Relaxed structures from a DFT study of interstitial B at the 90° Shockley partial in Si (Fd-3m)

They can include metastable forms and reference structures, such as a clean host or a free molecule. Learned potentials proposed many of the starting structures, and made any amorphous part.

The defect in the dipole's cell (BSi576, net moment 1 μB), relaxed in r2SCAN:
577
Lattice="18.8602 -18.9094 0.0129 21.0645 18.9094 -0.0214 0 0 15.3992" pbc="T T T"
Si 19.661 -16.151 0.018
Si 21.846 -15.349 0.02
Si 15.102 -12.982 0.01
Si 21.752 -12.991 0.014
Si 17.319 -12.192 0.014
Si 23.935 -12.161 0.012
Si 10.562 -9.854 0.017
Si 17.278 -9.828 0.01
Si 23.906 -9.82 0.007
Si 19.5 -9.048 0.01
Si 19.521 -6.688 0.009
Si 8.26 -5.883 0.01
Si 15.071 -5.891 0.003
Si 21.747 -5.903 0.006
Si 28.334 -5.922 0.027
Si 28.359 -3.575 0.04
Si 34.794 -3.612 -0.002
Si 15.16 -3.525 0.001
Si 21.842 -3.545 0.005
Si 3.681 -2.762 0.021
Si 17.43 -2.754 -0.001
Si 24.076 -2.76 -0.002
Si 17.716 -0.405 0.003
Si 1.089 0.393 0.033
Si 27.024 2.676 0.041
Si 7.351 2.792 0.003
Si 13.744 2.902 0.013
Si 15.951 3.613 0.002
Si 36.294 3.565 -0.012
Si 29.384 5.84 0.024
Si 16.018 5.95 0.007
Si 22.626 5.888 0.003
Si 24.891 6.62 0.035
Si 18.23 6.715 0
Si 31.632 6.657 -0.001
Si 24.909 9.002 0.016
Si 11.647 9.073 -0.008
Si 18.251 9.062 0.004
Si 13.85 9.842 0.026
Si 20.462 9.845 -0.003
Si 27.134 9.819 0.017
Si 20.424 12.202 -0.003
Si 27.105 12.197 0.003
Si 16.015 12.959 -0.004
Si 22.635 12.985 -0.005
Si 22.539 15.346 -0.006
Si 18.1 16.134 -0.005
Si 3.353 -0.402 0.083
Si 7.632 0.428 0.072
Si 29.359 3.45 0.073
Si 13.821 12.177 0.062
Si 30.552 -2.787 0.183
Si 13.344 0.62 0.26
Si 31.023 -0.506 0.711
Si 11.133 0.622 1.255
Si 33.27 -0.553 1.694
Si 11.717 -3.418 1.805
Si 23.255 0.365 1.849
Si 10.583 2.873 1.76
Si 16.357 -16.143 1.942
Si 18.553 -15.343 1.945
Si 18.44 -12.987 1.939
Si 25.035 -12.957 1.923
Si 13.945 -12.225 1.936
Si 20.645 -12.199 1.937
Si 13.919 -9.837 1.928
Si 20.604 -9.845 1.933
Si 27.193 -9.815 1.907
Si 29.409 -9.084 1.927
Si 9.442 -9.035 1.943
Si 16.154 -9.049 1.938
Si 22.81 -9.049 1.933
Si 29.398 -6.763 1.936
Si 16.171 -6.675 1.939
Si 22.825 -6.703 1.931
Si 9.438 -6.632 1.929
Si 18.414 -5.905 1.935
Si 25.039 -5.93 1.924
Si 11.69 -5.816 1.868
Si 25.105 -3.586 1.927
Si 18.502 -3.543 1.935
Si 33.718 -2.851 1.931
Si 20.747 -2.761 1.924
Si 14.053 -2.695 1.906
Si 27.481 -0.456 1.94
Si 20.999 -0.41 1.898
Si 37.716 0.403 1.919
Si 23.555 2.714 1.888
Si 4.089 2.76 1.935
Si 16.959 2.761 1.932
Si 32.907 3.44 1.895
Si 19.185 3.547 1.926
Si 6.238 3.61 1.905
Si 12.715 3.737 1.92
Si 32.777 5.849 1.916
Si 19.3 5.903 1.925
Si 12.74 6.045 1.93
Si 14.953 6.75 1.933
Si 21.528 6.689 1.925
Si 8.351 6.772 1.862
Si 21.561 9.05 1.925
Si 28.275 9.022 1.94
Si 14.955 9.079 1.945
Si 23.789 9.831 1.924
Si 17.156 9.855 1.929
Si 17.116 12.199 1.929
Si 23.76 12.199 1.922
Si 19.311 12.988 1.924
Si 25.981 13.003 1.927
Si 19.211 15.339 1.918
Si 21.399 16.138 1.918
Si 21.087 18.498 1.929
Si 31.585 -5.981 2.021
Si 4.835 -3.539 1.95
Si 27.315 -2.808 1.973
Si 7.057 -2.707 1.957
Si 14.522 -0.366 2.006
Si 4.484 0.412 2.003
Si 16.738 0.407 1.956
Si 30.617 2.753 1.992
Si 25.854 3.351 2.037
Si 26.009 5.764 1.963
Si 28.259 6.618 1.959
Si 31.548 -3.651 2.094
Si 6.796 -0.34 2.108
Si 29.646 0.519 2.46
Si 11.231 -0.338 3.461
Si 34.261 0.351 3.693
Si 28.301 2.25 3.676
Si 9.475 3.688 3.696
Si 26.096 -9.068 3.84
Si 12.821 -8.985 3.848
Si 12.812 -6.599 3.825
Si 21.795 -3.591 3.849
Si 24.01 -2.837 3.846
Si 10.657 -2.645 3.754
Si 24.143 -0.514 3.813
Si 36.573 -0.412 3.79
Si 1.109 0.402 3.849
Si 26.259 0.394 3.763
B 26.385 2.432 3.797
Si 20.254 2.747 3.85
Si 34.053 2.721 3.847
Si 13.685 2.789 3.826
Si 22.504 3.523 3.835
Si 36.264 3.542 3.844
Si 22.635 5.888 3.841
Si 9.458 6.013 3.765
Si 18.212 6.692 3.85
Si 24.887 6.664 3.836
Si 18.24 9.043 3.849
Si 24.918 9.042 3.842
Si 20.451 9.834 3.85
Si 20.416 12.191 3.848
Si 27.149 12.247 3.847
Si 22.625 12.976 3.846
Si 22.521 15.334 3.842
Si 18.105 16.149 3.839
Si 19.668 -16.147 3.872
Si 21.85 -15.342 3.872
Si 15.092 -13.001 3.862
Si 21.748 -12.991 3.864
Si 17.311 -12.21 3.864
Si 23.938 -12.193 3.858
Si 23.897 -9.85 3.856
Si 10.603 -9.801 3.863
Si 17.271 -9.847 3.86
Si 19.492 -9.068 3.859
Si 19.507 -6.714 3.857
Si 26.092 -6.741 3.852
Si 28.306 -6.032 3.86
Si 21.725 -5.934 3.855
Si 8.324 -5.803 3.865
Si 15.068 -5.849 3.864
Si 28.319 -3.725 3.874
Si 34.805 -3.591 3.872
Si 15.128 -3.477 3.869
Si 8.31 -3.388 3.855
Si 3.656 -2.77 3.866
Si 17.416 -2.735 3.865
Si 3.34 -0.409 3.872
Si 17.709 -0.387 3.919
Si 13.427 0.431 3.9
Si 19.975 0.396 3.868
Si 7.303 2.895 3.857
Si 15.9 3.561 3.855
Si 15.995 5.914 3.857
Si 29.462 5.995 3.919
Si 31.706 6.734 3.854
Si 11.649 6.782 3.851
Si 11.642 9.103 3.859
Si 13.857 9.834 3.876
Si 27.155 9.854 3.854
Si 13.836 12.16 3.908
Si 16.015 12.973 3.859
Si 30.443 -2.829 4.031
Si 29.965 3.722 4.02
Si 7.706 0.604 4.125
Si 29.827 -0.575 4.57
Si 9.909 0.611 5.126
Si 27.578 -0.567 5.477
Si 10.451 2.855 5.628
Si 25.889 3.379 5.564
Si 11.707 -3.428 5.74
Si 33.418 -0.43 5.721
Si 37.707 0.395 5.711
Si 26.004 5.783 5.712
Si 8.365 6.752 5.715
Si 21.111 18.506 5.747
Si 16.337 -16.152 5.798
Si 18.539 -15.355 5.798
Si 18.432 -12.996 5.794
Si 25.033 -12.943 5.797
Si 13.983 -12.182 5.791
Si 20.638 -12.207 5.791
Si 20.596 -9.852 5.788
Si 13.939 -9.809 5.774
Si 27.201 -9.825 5.761
Si 22.802 -9.062 5.781
Si 29.404 -9.057 5.796
Si 9.441 -9.04 5.79
Si 16.17 -9.036 5.785
Si 16.185 -6.671 5.78
Si 22.813 -6.718 5.782
Si 29.397 -6.734 5.805
Si 9.437 -6.641 5.788
Si 25.024 -5.951 5.778
Si 31.597 -5.979 5.842
Si 18.425 -5.903 5.783
Si 11.684 -5.824 5.764
Si 4.819 -3.556 5.782
Si 25.069 -3.619 5.778
Si 18.518 -3.546 5.781
Si 27.266 -2.87 5.757
Si 20.762 -2.76 5.781
Si 33.705 -2.789 5.788
Si 7.026 -2.71 5.772
Si 14.014 -2.688 5.819
Si 21.024 -0.411 5.795
Si 4.321 0.406 5.824
Si 16.578 0.413 5.845
Si 23.252 0.381 5.769
Si 23.586 2.726 5.764
Si 4.092 2.771 5.785
Si 16.948 2.756 5.784
Si 19.182 3.54 5.774
Si 6.247 3.631 5.801
Si 12.662 3.592 5.753
Si 33.02 3.552 5.85
Si 12.708 5.938 5.762
Si 19.299 5.899 5.774
Si 32.833 5.919 5.787
Si 14.919 6.707 5.783
Si 21.531 6.679 5.766
Si 28.235 6.662 5.811
Si 14.938 9.049 5.797
Si 21.561 9.041 5.77
Si 28.265 9.049 5.787
Si 17.147 9.826 5.774
Si 23.79 9.818 5.768
Si 17.118 12.17 5.77
Si 23.755 12.186 5.768
Si 19.307 12.987 5.771
Si 25.974 12.988 5.77
Si 19.214 15.344 5.766
Si 21.405 16.141 5.768
Si 31.569 -3.652 5.895
Si 6.529 -0.374 5.884
Si 14.258 -0.327 5.947
Si 30.847 2.719 5.992
Si 31.236 0.372 6.175
Si 9.814 -0.37 7.31
Si 26.748 0.329 7.535
Si 10.406 -2.678 7.597
Si 24.427 -0.415 7.633
Si 34.528 0.373 7.61
Si 27.023 2.684 7.56
Si 9.471 3.681 7.586
Si 9.45 6.003 7.641
Si 19.662 -16.151 7.725
Si 21.847 -15.348 7.722
Si 15.103 -12.985 7.724
Si 21.753 -12.99 7.716
Si 17.319 -12.193 7.722
Si 23.935 -12.159 7.713
Si 10.56 -9.856 7.718
Si 17.278 -9.829 7.716
Si 23.908 -9.818 7.709
Si 12.796 -9.044 7.699
Si 19.501 -9.047 7.714
Si 26.114 -9.035 7.686
Si 12.817 -6.66 7.676
Si 19.522 -6.688 7.712
Si 26.13 -6.696 7.701
Si 8.26 -5.883 7.711
Si 15.071 -5.891 7.707
Si 21.748 -5.902 7.709
Si 28.336 -5.911 7.717
Si 28.371 -3.56 7.717
Si 34.807 -3.627 7.69
Si 8.184 -3.51 7.7
Si 15.161 -3.525 7.705
Si 21.842 -3.544 7.708
Si 3.68 -2.762 7.721
Si 17.431 -2.753 7.706
Si 24.075 -2.756 7.7
Si 17.72 -0.404 7.715
Si 36.734 -0.413 7.669
Si 1.088 0.393 7.736
Si 19.954 0.397 7.698
Si 20.254 2.744 7.7
Si 7.35 2.792 7.701
Si 13.745 2.902 7.717
Si 29.35 3.434 7.722
Si 22.508 3.527 7.691
Si 15.952 3.615 7.707
Si 36.301 3.562 7.733
Si 29.382 5.831 7.715
Si 22.633 5.885 7.69
Si 16.018 5.952 7.709
Si 24.898 6.614 7.658
Si 11.652 6.749 7.682
Si 18.231 6.716 7.7
Si 31.628 6.654 7.702
Si 24.911 8.998 7.681
Si 11.648 9.071 7.691
Si 18.25 9.063 7.703
Si 13.851 9.841 7.724
Si 20.462 9.845 7.696
Si 27.133 9.823 7.712
Si 20.423 12.201 7.697
Si 27.104 12.2 7.701
Si 16.021 12.949 7.691
Si 22.635 12.985 7.695
Si 22.537 15.345 7.695
Si 18.108 16.133 7.693
Si 3.353 -0.402 7.784
Si 7.631 0.428 7.773
Si 34.113 2.718 7.764
Si 13.824 12.176 7.757
Si 30.589 -2.835 7.858
Si 13.345 0.62 7.962
Si 31.14 -0.593 8.369
Si 11.133 0.622 8.954
Si 33.343 -0.592 9.373
Si 11.716 -3.421 9.506
Si 10.581 2.874 9.459
Si 18.445 -12.984 9.644
Si 25.036 -12.957 9.623
Si 13.915 -12.249 9.641
Si 20.649 -12.194 9.639
Si 13.904 -9.857 9.631
Si 20.61 -9.838 9.635
Si 27.195 -9.815 9.607
Si 16.143 -9.057 9.64
Si 29.408 -9.081 9.624
Si 9.437 -9.039 9.643
Si 22.816 -9.039 9.635
Si 29.398 -6.759 9.628
Si 16.169 -6.681 9.642
Si 22.838 -6.69 9.632
Si 9.437 -6.635 9.631
Si 18.415 -5.904 9.637
Si 25.052 -5.907 9.625
Si 11.687 -5.82 9.57
Si 25.135 -3.556 9.625
Si 18.512 -3.54 9.64
Si 33.744 -2.885 9.632
Si 20.762 -2.751 9.629
Si 14.051 -2.696 9.609
Si 21.035 -0.399 9.611
Si 27.603 -0.425 9.576
Si 23.307 0.388 9.559
Si 37.715 0.401 9.624
Si 23.631 2.735 9.6
Si 4.093 2.759 9.635
Si 16.966 2.762 9.635
Si 32.753 3.392 9.633
Si 19.196 3.548 9.63
Si 25.936 3.478 9.561
Si 6.241 3.61 9.605
Si 12.712 3.739 9.62
Si 32.738 5.807 9.622
Si 19.307 5.903 9.624
Si 26.001 5.851 9.605
Si 12.74 6.047 9.631
Si 21.538 6.687 9.618
Si 8.352 6.772 9.562
Si 14.953 6.754 9.634
Si 21.564 9.047 9.622
Si 28.275 9.024 9.634
Si 14.954 9.084 9.648
Si 23.797 9.814 9.611
Si 17.157 9.855 9.63
Si 17.116 12.197 9.631
Si 23.763 12.186 9.617
Si 19.311 12.987 9.625
Si 25.98 13.002 9.626
Si 19.21 15.338 9.621
Si 21.399 16.135 9.621
Si 21.086 18.495 9.633
Si 16.372 -16.143 9.665
Si 18.564 -15.341 9.658
Si 31.59 -5.994 9.722
Si 4.833 -3.541 9.65
Si 27.351 -2.78 9.656
Si 7.055 -2.708 9.657
Si 14.521 -0.367 9.71
Si 4.483 0.41 9.704
Si 16.736 0.408 9.662
Si 30.391 2.653 9.723
Si 28.261 6.624 9.653
Si 31.566 -3.669 9.794
Si 6.795 -0.341 9.809
Si 29.799 0.351 10.022
Si 11.227 -0.338 11.16
Si 34.247 0.344 11.396
Si 9.475 3.688 11.395
Si 26.098 -9.065 11.539
Si 12.784 -9.027 11.547
Si 26.096 -6.738 11.549
Si 12.794 -6.627 11.524
Si 21.843 -3.549 11.548
Si 24.069 -2.759 11.544
Si 10.654 -2.645 11.453
Si 24.287 -0.405 11.518
Si 36.563 -0.414 11.495
Si 26.507 0.37 11.472
Si 20.28 2.748 11.549
Si 34 2.713 11.534
Si 13.682 2.79 11.524
Si 22.541 3.532 11.535
Si 36.231 3.536 11.54
Si 22.64 5.896 11.542
Si 9.459 6.012 11.464
Si 18.217 6.693 11.549
Si 24.891 6.663 11.538
Si 24.92 9.04 11.543
Si 20.455 9.833 11.549
Si 20.416 12.189 11.549
Si 27.149 12.245 11.546
Si 22.629 12.964 11.546
Si 22.523 15.326 11.543
Si 18.103 16.148 11.544
Si 19.684 -16.147 11.574
Si 21.862 -15.341 11.573
Si 15.083 -13.007 11.56
Si 21.752 -12.99 11.563
Si 17.305 -12.209 11.562
Si 23.941 -12.191 11.558
Si 10.556 -9.868 11.562
Si 17.273 -9.845 11.559
Si 23.901 -9.848 11.555
Si 19.497 -9.057 11.558
Si 19.524 -6.698 11.556
Si 28.309 -6.031 11.554
Si 15.055 -5.865 11.563
Si 21.747 -5.903 11.554
Si 8.322 -5.805 11.564
Si 28.326 -3.724 11.564
Si 34.806 -3.6 11.587
Si 15.123 -3.488 11.568
Si 8.308 -3.39 11.554
Si 3.656 -2.773 11.567
Si 17.415 -2.738 11.565
Si 3.337 -0.412 11.574
Si 17.715 -0.388 11.62
Si 1.107 0.4 11.553
Si 13.421 0.433 11.599
Si 19.988 0.398 11.569
Si 26.99 2.696 11.562
Si 7.304 2.894 11.557
Si 15.897 3.564 11.551
Si 29.366 5.824 11.613
Si 15.998 5.917 11.556
Si 31.62 6.638 11.554
Si 11.648 6.786 11.55
Si 18.242 9.044 11.55
Si 11.641 9.107 11.558
Si 13.856 9.837 11.581
Si 27.157 9.851 11.553
Si 13.833 12.163 11.619
Si 16.016 12.967 11.566
Si 30.456 -2.851 11.731
Si 29.331 3.428 11.676
Si 7.706 0.603 11.825
Si 29.892 -0.602 12.234
Si 9.908 0.612 12.825
Si 27.679 -0.615 13.225
Si 10.45 2.855 13.328
Si 11.705 -3.431 13.437
Si 33.395 -0.418 13.435
Si 37.693 0.393 13.418
Si 8.367 6.753 13.414
Si 21.102 18.503 13.45
Si 16.342 -16.152 13.476
Si 18.542 -15.354 13.486
Si 18.434 -12.995 13.488
Si 25.035 -12.943 13.496
Si 13.959 -12.198 13.483
Si 20.639 -12.205 13.487
Si 13.926 -9.824 13.469
Si 20.598 -9.85 13.485
Si 27.202 -9.824 13.459
Si 22.804 -9.059 13.478
Si 29.404 -9.053 13.495
Si 9.436 -9.046 13.489
Si 16.161 -9.042 13.481
Si 16.183 -6.676 13.476
Si 22.818 -6.714 13.479
Si 29.395 -6.73 13.506
Si 9.435 -6.645 13.485
Si 18.426 -5.902 13.479
Si 25.027 -5.944 13.473
Si 11.681 -5.828 13.462
Si 4.819 -3.559 13.482
Si 25.078 -3.61 13.474
Si 18.526 -3.544 13.476
Si 27.285 -2.896 13.467
Si 20.775 -2.751 13.475
Si 33.69 -2.779 13.493
Si 7.026 -2.711 13.471
Si 14.01 -2.69 13.515
Si 21.056 -0.402 13.486
Si 4.323 0.405 13.524
Si 16.572 0.413 13.537
Si 23.298 0.398 13.469
Si 23.609 2.746 13.478
Si 4.098 2.771 13.486
Si 16.945 2.756 13.475
Si 19.179 3.542 13.461
Si 25.898 3.508 13.505
Si 32.877 3.521 13.489
Si 6.251 3.631 13.502
Si 12.66 3.594 13.452
Si 12.708 5.94 13.46
Si 19.302 5.9 13.473
Si 25.986 5.873 13.483
Si 32.802 5.892 13.474
Si 14.92 6.708 13.482
Si 21.535 6.682 13.471
Si 28.238 6.661 13.51
Si 14.938 9.049 13.499
Si 21.563 9.041 13.472
Si 28.266 9.046 13.488
Si 17.147 9.827 13.477
Si 23.796 9.805 13.479
Si 17.117 12.17 13.478
Si 23.758 12.177 13.473
Si 19.307 12.987 13.472
Si 25.975 12.985 13.471
Si 19.212 15.344 13.47
Si 21.404 16.138 13.468
Si 31.592 -5.968 13.556
Si 31.553 -3.637 13.624
Si 6.53 -0.375 13.584
Si 14.254 -0.328 13.642
Si 30.644 2.699 13.595
Si 31.206 0.391 13.888
Si 9.815 -0.371 15.009
Si 10.406 -2.678 15.295
Si 24.436 -0.419 15.343
Si 26.771 0.319 15.251
Si 34.497 0.376 15.326
Si 9.473 3.681 15.287
Si 9.45 6.004 15.341
Si 12.797 -9.043 15.396
Si 26.113 -9.038 15.383
Si 12.817 -6.659 15.373
Si 26.126 -6.701 15.398
Si 8.184 -3.51 15.398
Si 36.711 -0.413 15.378
Si 19.948 0.395 15.379
Si 20.234 2.744 15.39
Si 34.103 2.725 15.378
Si 22.478 3.533 15.38
Si 11.652 6.75 15.382
